Relaxed structures: Pm-3m NiAl(110) on Pnma SrHfO3(010)

6 cells of NiAl(110) on 2 of SrHfO3(010), with [001] along [101]; the film is strained by +1.0% and −4.8% in the plane and +2.2% along its normal. The learned potential PET-MAD placed the film on the substrate, for up to three pairs of terminations. DFT then relaxed up to 6 Å on each side of the interface, with the rest of the substrate held and the rest of the film rigid, and the same atoms of each slab alone.

The interface (36 Al, 20 Hf, 36 Ni, 60 O and 20 Sr atoms), relaxed in r2SCAN+rVV10:
172
Lattice="5.7614 5.779 0 -5.7614 5.779 0 0 0 44.8" pbc="T T F"
O -1.347 4.239 6.716
O -1.528 7.13 6.723
O 4.234 7.13 6.723
O -1.347 10.018 6.716
Hf -2.824 2.899 6.972
Hf -0.056 5.787 6.972
Hf 5.706 5.787 6.972
Hf -2.824 8.678 6.972
O 1.383 1.493 7.153
O -4.259 4.384 7.154
O 1.503 4.384 7.154
O 1.383 7.272 7.153
Sr 0.044 2.965 8.782
Sr -2.925 5.855 8.786
Sr 2.836 5.855 8.786
Sr 0.044 8.744 8.782
O -2.511 2.837 8.911
O -0.365 5.722 8.911
O 5.396 5.722 8.911
O -2.511 8.616 8.911
O 1.238 1.646 10.652
O -4.118 4.537 10.655
O 1.643 4.537 10.655
O 1.238 7.425 10.652
Hf 2.87 2.878 10.957
Hf 0.008 5.767 10.958
Hf 2.87 8.657 10.957
Hf 0.008 11.546 10.958
O -1.258 4.152 11.235
O -1.622 7.042 11.235
O 4.139 7.042 11.235
O -1.259 9.931 11.235
Sr -0.03 2.748 12.981
O 2.488 2.969 12.981
Sr -2.851 5.638 12.981
Sr 2.91 5.638 12.981
O -5.369 5.858 12.981
O 0.393 5.858 12.981
Sr -0.03 8.527 12.981
O 2.488 8.748 12.981
O -1.258 4.152 14.726
O -1.622 7.042 14.726
O 4.139 7.042 14.726
O -1.259 9.931 14.726
Hf 0 0 15.017
Hf -2.881 2.889 15.017
Hf 2.881 2.889 15.017
Hf 0 5.779 15.017
O 1.258 1.627 15.309
O -4.139 4.516 15.309
O 1.622 4.516 15.309
O 1.259 7.406 15.309
O -2.488 2.81 17.054
Sr 0.03 3.031 17.054
O -0.393 5.7 17.054
O 5.369 5.7 17.054
Sr -2.91 5.92 17.054
Sr 2.851 5.92 17.054
O -2.488 8.589 17.054
Sr 0.03 8.81 17.054
O 1.258 1.627 18.799
O -4.139 4.516 18.799
O 1.622 4.516 18.799
O 1.259 7.406 18.799
Hf 0 0 19.09
Hf -2.881 2.889 19.09
Hf 2.881 2.889 19.09
Hf 0 5.779 19.09
O -1.258 4.152 19.382
O -1.622 7.042 19.382
O 4.139 7.042 19.382
O -1.259 9.931 19.382
Sr 0.001 2.751 21.099
O 2.573 3.042 21.125
Sr -2.865 5.631 21.136
Sr 2.901 5.668 21.118
O -5.454 5.764 21.12
O 0.397 5.897 21.136
Sr -0.039 8.561 21.143
O 2.488 8.679 21.13
O -1.275 4.167 22.808
O -1.575 7.078 22.931
O 4.133 7.029 22.975
O 1.245 1.634 23.112
Hf 2.853 2.873 23.185
Hf -5.737 5.779 23.181
Hf 0.019 5.76 23.191
Hf 2.875 8.662 23.185
O -1.281 9.946 23.174
O -4.17 4.474 23.3
O 1.635 4.522 23.398
O 1.294 7.367 23.547
Sr 0.033 2.937 24.948
Sr -2.879 5.788 24.974
Sr 2.967 5.886 25.097
Sr -0.085 8.7 25.135
O 0.05 0.221 25.239
O -2.506 3.07 25.216
O -0.384 5.542 25.218
O -2.936 8.38 25.241
Al 0.376 0.416 27.125
Al -2.448 3.279 27.117
Al -0.439 5.372 27.123
Al -3.267 8.238 27.13
Ni 0.019 2.882 27.813
Ni -2.909 5.762 27.819
Al 1.434 7.218 27.842
Al 4.312 4.33 27.877
Ni 1.882 4.779 27.854
Ni 3.854 6.761 27.9
Ni -0.983 7.674 27.9
Ni 0.992 9.657 27.867
Ni -1.444 4.325 29.642
Ni -4.324 7.214 29.689
Al -0.947 1.937 29.823
Al 0.945 3.834 29.821
Al -3.832 4.817 29.831
Ni 5.317 5.333 29.788
Al 2.871 5.765 29.836
Ni 0.442 6.217 29.782
Al -1.94 6.714 29.823
Ni 2.433 8.213 29.782
Al 0.001 8.665 29.838
Ni -2.443 9.097 29.788
Al -2.391 3.373 31.829
Al -0.495 5.276 31.828
Al -5.274 6.262 31.838
Al 1.437 7.214 31.834
Al -3.374 8.167 31.838
Al -1.444 10.104 31.833
Ni -0.001 2.88 31.881
Ni 1.911 4.801 31.861
Ni -2.884 5.771 31.884
Ni 3.843 6.739 31.859
Ni -0.969 7.689 31.861
Ni 0.963 9.627 31.865
Al -0.964 1.917 33.905
Al 0.957 3.843 33.905
Ni -1.443 4.325 33.915
Al -3.844 4.806 33.905
Al 2.877 5.77 33.905
Ni 0.477 6.251 33.915
Al -1.924 6.733 33.905
Ni -4.324 7.215 33.915
Ni 2.398 8.178 33.915
Al -0.003 8.659 33.905
Ni -2.404 9.141 33.915
Ni -0.483 11.067 33.915
Ni -0.002 2.88 35.928
Ni 1.918 4.806 35.928
Ni -2.883 5.769 35.928
Ni 3.839 6.732 35.928
Ni -0.963 7.695 35.928
Ni 0.958 9.622 35.928
Al -2.403 3.361 35.975
Al -0.483 5.288 35.975
Al -5.284 6.251 35.975
Al 1.438 7.214 35.975
Al -3.363 8.177 35.975
Al -1.443 10.104 35.975
Ni -1.441 4.324 37.946
Ni 0.479 6.25 37.946
Ni -4.322 7.213 37.946
Ni 2.4 8.176 37.946
Ni -2.401 9.14 37.946
Ni -0.481 11.066 37.946
Al -0.961 1.918 38.091
Al 0.96 3.844 38.091
Al -3.841 4.808 38.091
Al 2.88 5.771 38.091
Al -1.921 6.734 38.091
Al 0 8.66 38.091

The strained slab of Pm-3m NiAl(110) alone (36 Al and 36 Ni atoms), relaxed in r2SCAN+rVV10:
72
Lattice="5.7614 5.779 0 -5.7614 5.779 0 0 0 24" pbc="T T F"
Al -2.403 3.362 6.745
Al -0.483 5.288 6.745
Al -5.284 6.251 6.745
Al 1.438 7.215 6.745
Al -3.364 8.178 6.745
Al -1.443 10.104 6.745
Ni -0.003 2.88 6.95
Ni 1.918 4.807 6.95
Ni -2.884 5.77 6.951
Ni 3.838 6.733 6.95
Ni -0.963 7.696 6.95
Ni 0.957 9.622 6.951
Al -0.963 1.917 8.914
Al 0.958 3.843 8.914
Ni -1.443 4.325 8.901
Al -3.844 4.806 8.914
Al 2.878 5.77 8.914
Ni 0.477 6.251 8.901
Al -1.923 6.733 8.914
Ni -4.324 7.214 8.901
Ni 2.398 8.178 8.901
Al -0.003 8.659 8.914
Ni -2.403 9.141 8.901
Ni -0.483 11.067 8.901
Ni -0.002 2.88 10.965
Al -2.403 3.361 10.966
Ni 1.918 4.806 10.965
Al -0.483 5.287 10.966
Ni -2.883 5.769 10.965
Al -5.284 6.251 10.966
Ni 3.838 6.732 10.965
Al 1.438 7.214 10.966
Ni -0.963 7.695 10.965
Al -3.363 8.177 10.966
Ni 0.958 9.622 10.965
Al -1.443 10.103 10.966
Al -0.963 1.916 13.023
Al 0.958 3.842 13.023
Ni -1.443 4.324 13.032
Al -3.844 4.805 13.023
Al 2.878 5.769 13.023
Ni 0.478 6.25 13.032
Al -1.923 6.732 13.023
Ni -4.323 7.214 13.032
Ni 2.398 8.177 13.032
Al -0.003 8.658 13.023
Ni -2.403 9.14 13.032
Ni -0.482 11.066 13.032
Ni -0.002 2.878 15.045
Ni 1.919 4.805 15.045
Ni -2.882 5.768 15.045
Ni 3.839 6.731 15.045
Ni -0.962 7.694 15.045
Ni 0.959 9.621 15.045
Al -2.402 3.36 15.092
Al -0.482 5.287 15.092
Al -5.283 6.25 15.092
Al 1.438 7.213 15.092
Al -3.363 8.176 15.092
Al -1.442 10.102 15.092
Ni -1.44 4.323 17.064
Ni 0.48 6.249 17.064
Ni -4.321 7.212 17.064
Ni 2.401 8.175 17.064
Ni -2.401 9.139 17.064
Ni -0.48 11.065 17.064
Al -0.96 1.917 17.209
Al 0.96 3.843 17.209
Al -3.841 4.807 17.209
Al 2.881 5.77 17.209
Al -1.92 6.733 17.209
Al 0 8.659 17.209

The interface (36 Al, 20 Hf, 36 Ni, 60 O and 20 Sr atoms), relaxed in r2SCAN+rVV10:
172
Lattice="5.7614 5.779 0 -5.7614 5.779 0 0 0 44.8" pbc="T T F"
O -2.52 2.734 6.808
O -0.359 5.622 6.808
O 5.402 5.622 6.808
O -2.52 8.513 6.808
Sr -2.763 5.997 6.948
Sr 2.999 5.997 6.948
Sr -0.113 3.11 6.952
Sr -0.113 8.889 6.952
O 1.177 1.712 8.57
O -4.055 4.602 8.57
O 1.706 4.602 8.57
O 1.177 7.491 8.57
Hf 0.015 0.022 8.803
Hf -2.896 2.91 8.804
Hf 2.866 2.91 8.804
Hf 0.015 5.801 8.803
O -1.184 4.08 9.091
O -1.693 6.971 9.091
O 4.068 6.971 9.091
O -1.184 9.859 9.091
Sr -0.018 2.741 10.903
O 2.497 2.986 10.887
Sr -2.86 5.629 10.902
Sr 2.902 5.629 10.902
O -5.375 5.875 10.886
O 0.386 5.875 10.886
Sr -0.018 8.52 10.903
O 2.497 8.765 10.887
O -1.258 4.152 12.626
O -1.622 7.042 12.626
O 4.139 7.042 12.626
O -1.259 9.931 12.626
Hf 0 0 12.918
Hf -2.881 2.889 12.918
Hf 2.881 2.889 12.918
Hf 0 5.779 12.918
O 1.258 1.627 13.209
O -4.139 4.516 13.209
O 1.622 4.516 13.209
O 1.259 7.406 13.209
O -2.488 2.81 14.954
Sr 0.03 3.031 14.954
O -0.393 5.7 14.954
O 5.369 5.7 14.954
Sr -2.91 5.92 14.954
Sr 2.851 5.92 14.954
O -2.488 8.589 14.954
Sr 0.03 8.81 14.954
O 1.258 1.627 16.7
O -4.139 4.516 16.7
O 1.622 4.516 16.7
O 1.259 7.406 16.7
Hf 0 0 16.991
Hf -2.881 2.889 16.991
Hf 2.881 2.889 16.991
Hf 0 5.779 16.991
O -1.258 4.152 17.282
O -1.622 7.042 17.282
O 4.139 7.042 17.282
O -1.259 9.931 17.282
Sr -0.03 2.748 19.027
O 2.488 2.969 19.027
Sr -2.851 5.638 19.027
Sr 2.91 5.638 19.027
O -5.369 5.858 19.027
O 0.393 5.858 19.027
Sr -0.03 8.527 19.027
O 2.488 8.748 19.027
O -1.638 7.04 20.741
O 4.161 7.049 20.727
O -1.266 4.16 20.85
O -1.271 9.934 20.771
Hf 0.007 5.791 21.052
Hf 2.87 8.639 21.052
Hf -2.887 8.656 21.063
Hf 0 11.543 21.065
O 1.242 7.425 21.248
O 1.263 1.615 21.332
O -4.144 4.503 21.385
O 1.599 4.502 21.389
O -2.528 2.638 23.079
Sr -0.013 2.97 23.066
O 5.322 5.774 23.115
Sr -2.87 5.853 23.09
O -0.343 5.999 23.076
O -2.458 8.586 23.119
Sr 0.029 8.693 23.122
Sr 2.844 5.864 23.155
O 1.393 1.482 24.615
O -4.332 4.348 24.74
O -1.438 4.342 24.825
O 1.471 4.388 24.75
O 1.405 7.268 24.77
Hf -2.897 2.944 25.063
Hf 2.82 2.91 25.092
Hf -5.723 5.789 25.088
Hf 0.009 5.778 25.067
O -1.436 10.098 25.348
O 4.163 7.095 25.496
O -1.374 7.31 25.514
Al 3.827 6.78 27.288
Al -1.039 7.628 27.309
Ni 4.281 4.317 27.494
Al 1.849 4.782 27.63
Al 0.946 9.621 27.641
Al -0.03 2.897 27.656
Al -2.941 5.726 27.658
Ni 0.465 0.469 27.824
Ni 2.326 2.38 27.818
Ni 1.394 7.2 27.755
Ni -2.463 3.344 27.863
Ni -0.504 5.281 27.862
Ni 2.871 5.785 29.622
Ni -0.073 8.616 29.635
Ni -1.025 1.873 29.656
Al 3.334 3.381 29.682
Al 5.224 5.242 29.686
Ni -1.941 6.75 29.655
Al 1.399 1.422 29.798
Ni 0.93 3.836 29.766
Al -1.483 4.311 29.809
Ni -3.895 4.787 29.77
Al 0.461 6.24 29.787
Al 2.336 8.159 29.788
Ni 0.434 0.441 31.788
Ni 2.365 2.398 31.787
Al -0.048 2.855 31.794
Ni -2.454 3.345 31.815
Ni 4.281 4.308 31.769
Al 1.897 4.802 31.779
Ni -0.506 5.272 31.815
Al -2.914 5.763 31.794
Al 3.8 6.713 31.765
Ni 1.399 7.199 31.849
Al -1.002 7.683 31.767
Al 0.904 9.596 31.782
Al 1.399 1.42 33.85
Ni -1.001 1.902 33.86
Al 3.319 3.346 33.85
Ni 0.919 3.828 33.86
Al -1.482 4.309 33.85
Ni -3.882 4.791 33.86
Al 5.24 5.272 33.85
Ni 2.84 5.754 33.86
Al 0.439 6.236 33.85
Ni -1.962 6.717 33.86
Al 2.359 8.162 33.85
Ni -0.041 8.644 33.86
Ni 0.44 0.456 35.873
Ni 2.36 2.382 35.873
Al -0.041 2.864 35.92
Ni -2.441 3.345 35.873
Ni 4.281 4.309 35.873
Al 1.88 4.79 35.92
Ni -0.521 5.272 35.873
Al -2.921 5.754 35.92
Al 3.8 6.717 35.92
Ni 1.4 7.198 35.873
Al -1.001 7.68 35.92
Al 0.92 9.606 35.92
Ni -0.999 1.9 37.891
Ni 0.921 3.827 37.891
Ni -3.88 4.79 37.891
Ni 2.842 5.753 37.891
Ni -1.959 6.716 37.891
Ni -0.039 8.642 37.891
Al 1.402 1.421 38.037
Al 3.322 3.347 38.037
Al -1.479 4.31 38.037
Al 5.243 5.274 38.037
Al 0.441 6.237 38.037
Al 2.362 8.163 38.037
